Relaxed surfaces of MoO3 (P21/c)

Miller indices refer to the conventional cell with roughly a = 7.2 Å, b = 7.6 Å, c = 10.5 Å, beta = 132.0°. A slab's termination, or an adsorbate's site, needn't be the most stable one. Unless it was free, the lattice is the bulk crystal's, which may come from another functional.

A (001) slab (8 Mo and 24 O atoms), relaxed in r2SCAN+U with the first 4 atoms held:
32
Lattice="7.2003 0 0 0 7.6038 0 0 0 22.4573" pbc="T T F"
O 2.328 7.199 9.949
O 5.344 0.405 10.012
O 5.344 3.686 9.961
O 2.327 3.918 10
O 1.744 0.072 5.902
O 5.877 4.157 5.882
Mo 5.628 4.106 7.528
Mo 1.995 7.368 7.521
O 3.856 0.134 7.641
O 3.772 3.683 7.58
O 2.104 5.604 7.61
O 5.768 1.976 7.784
O 5.471 5.814 7.99
O 0.252 3.942 8.111
O 0.184 7.476 8.145
O 1.925 1.848 8.187
Mo 5.587 0.311 8.334
Mo 2.061 3.598 8.352
Mo 5.612 4.005 11.609
Mo 2.086 7.292 11.627
O 0.288 0.127 11.821
O 0.22 3.661 11.845
O 5.745 5.756 11.777
O 2.201 1.789 11.966
O 1.904 5.627 12.176
O 3.816 7.471 12.32
Mo 5.678 0.236 12.441
O 5.568 2.001 12.352
Mo 2.046 3.496 12.43
O 3.9 3.92 12.381
O 1.794 3.443 14.076
O 5.926 7.532 14.06

A (001) slab with H added as an adsorbate (1 H, 8 Mo and 24 O atoms, net moment 1 μB), relaxed in r2SCAN+U with the first 14 atoms held:
33
Lattice="7.2003 0 0 0 7.6038 0 0 0 22.4573" pbc="T T F"
O 1.744 0.072 5.901
O 5.877 4.157 5.882
Mo 5.628 4.106 7.528
Mo 1.995 7.368 7.52
O 3.856 0.134 7.641
O 3.772 3.683 7.58
O 2.104 5.604 7.609
O 5.768 1.976 7.783
O 5.471 5.814 7.99
O 0.252 3.942 8.111
O 0.184 7.476 8.145
O 1.925 1.848 8.186
Mo 5.587 0.311 8.334
Mo 2.061 3.598 8.351
O 5.366 3.772 9.873
O 2.343 7.324 9.899
O 5.342 0.368 10.028
O 2.305 3.872 10.015
Mo 5.597 4.059 11.54
Mo 2.092 7.413 11.58
O 0.272 0.252 11.749
O 5.799 5.838 11.686
O 2.238 1.84 12.013
O 0.159 3.666 11.957
O 5.471 1.96 12.116
O 1.873 5.709 12.117
Mo 5.658 0.222 12.254
O 3.85 7.437 12.338
Mo 2.037 3.613 12.437
O 3.937 4.004 12.353
O 1.864 3.597 14.095
O 5.986 7.575 14.063
H 6.653 0.508 14.509

A (001) slab with H added as an adsorbate (1 H, 8 Mo and 24 O atoms, net moment 1 μB), relaxed in r2SCAN+U with the first 14 atoms held:
33
Lattice="7.2003 0 0 0 7.6038 0 0 0 22.4573" pbc="T T F"
O 1.744 0.072 5.901
O 5.877 4.157 5.882
Mo 5.628 4.106 7.528
Mo 1.995 7.368 7.52
O 3.856 0.134 7.641
O 3.772 3.683 7.58
O 2.104 5.604 7.609
O 5.768 1.976 7.783
O 5.471 5.814 7.99
O 0.252 3.942 8.111
O 0.184 7.476 8.145
O 1.925 1.848 8.186
Mo 5.587 0.311 8.334
Mo 2.061 3.598 8.351
O 5.367 3.724 9.863
O 2.254 7.253 9.903
O 5.373 0.396 10.039
O 2.322 3.89 10.007
Mo 5.621 4.089 11.512
O 5.789 5.842 11.56
Mo 2.067 7.266 11.613
O 2.259 1.876 11.814
O 0.155 3.651 11.902
O 0.383 0.209 12.076
O 1.848 5.571 12.072
Mo 5.618 0.266 12.225
O 5.474 1.982 12.178
O 3.956 4.012 12.34
Mo 2.08 3.525 12.368
O 3.706 7.455 12.393
O 1.874 3.393 14.021
O 5.804 7.405 14.035
H 6.717 7.385 14.355

A (001) slab with H added as an adsorbate (1 H, 8 Mo and 24 O atoms, net moment 1 μB), relaxed in r2SCAN+U with the first 14 atoms held:
33
Lattice="7.2003 0 0 0 7.6038 0 0 0 22.4573" pbc="T T F"
O 1.744 0.072 5.901
O 5.877 4.157 5.882
Mo 5.628 4.106 7.528
Mo 1.995 7.368 7.52
O 3.856 0.134 7.641
O 3.772 3.683 7.58
O 2.104 5.604 7.609
O 5.768 1.976 7.783
O 5.471 5.814 7.99
O 0.252 3.942 8.111
O 0.184 7.476 8.145
O 1.925 1.848 8.186
Mo 5.587 0.311 8.334
Mo 2.061 3.598 8.351
O 5.368 3.782 9.939
O 2.308 7.268 9.857
O 5.36 0.389 10.016
O 2.313 3.877 10.029
Mo 5.628 4.079 11.609
Mo 2.094 7.29 11.551
O 2.276 1.86 11.763
O 5.797 5.843 11.753
O 0.361 0.185 11.921
O 0.153 3.644 11.991
O 1.906 5.594 11.978
O 5.513 1.956 12.232
Mo 2.107 3.526 12.205
O 3.763 7.461 12.324
Mo 5.669 0.228 12.428
O 4.004 3.978 12.494
O 5.86 0.003 14.072
O 1.882 3.529 14.071
H 2.711 3.649 14.556

A (001) slab with H added as an adsorbate (1 H, 8 Mo and 24 O atoms, net moment 1 μB), relaxed in r2SCAN+U with the first 14 atoms held:
33
Lattice="7.2003 0 0 0 7.6038 0 0 0 22.4573" pbc="T T F"
O 1.744 0.072 5.901
O 5.877 4.157 5.882
Mo 5.628 4.106 7.528
Mo 1.995 7.368 7.52
O 3.856 0.134 7.641
O 3.772 3.683 7.58
O 2.104 5.604 7.609
O 5.768 1.976 7.783
O 5.471 5.814 7.99
O 0.252 3.942 8.111
O 0.184 7.476 8.145
O 1.925 1.848 8.186
Mo 5.587 0.311 8.334
Mo 2.061 3.598 8.351
O 5.357 3.766 9.907
O 2.319 7.352 9.917
O 5.368 0.378 10.02
O 2.301 3.864 10.017
Mo 5.598 3.96 11.575
Mo 2.109 7.405 11.603
O 5.913 5.741 11.822
O 0.316 0.313 11.869
O 0.158 3.489 11.898
O 2.359 1.878 12.056
O 1.775 5.682 12.058
O 5.243 1.979 12.292
O 3.891 4.092 12.308
O 3.823 7.351 12.306
H 4.269 1.956 12.372
Mo 2.014 3.648 12.417
Mo 5.745 7.579 12.442
O 1.827 3.678 14.071
O 5.954 7.421 14.078

A (001) slab (8 Mo and 24 O atoms), relaxed in r2SCAN+U with the first 14 atoms held:
32
Lattice="7.2003 0 0 0 7.6038 0 0 0 22.4573" pbc="T T F"
O 1.744 0.072 5.901
O 5.877 4.157 5.882
Mo 5.628 4.106 7.528
Mo 1.995 7.368 7.52
O 3.856 0.134 7.641
O 3.772 3.683 7.58
O 2.104 5.604 7.609
O 5.768 1.976 7.783
O 5.471 5.814 7.99
O 0.252 3.942 8.111
O 0.184 7.476 8.145
O 1.925 1.848 8.186
Mo 5.587 0.311 8.334
Mo 2.061 3.598 8.351
O 5.353 3.804 9.916
O 2.309 7.225 9.91
O 5.355 0.403 10.018
O 2.323 3.862 10.014
Mo 5.615 4.042 11.582
Mo 2.08 7.314 11.595
O 0.288 0.163 11.804
O 0.216 3.667 11.821
O 5.772 5.782 11.808
O 2.209 1.8 11.98
O 1.888 5.648 12.135
O 5.546 2.032 12.293
O 3.897 3.955 12.341
O 3.814 7.474 12.284
Mo 5.671 0.27 12.417
Mo 2.046 3.515 12.407
O 5.913 7.603 14.044
O 1.798 3.495 14.055
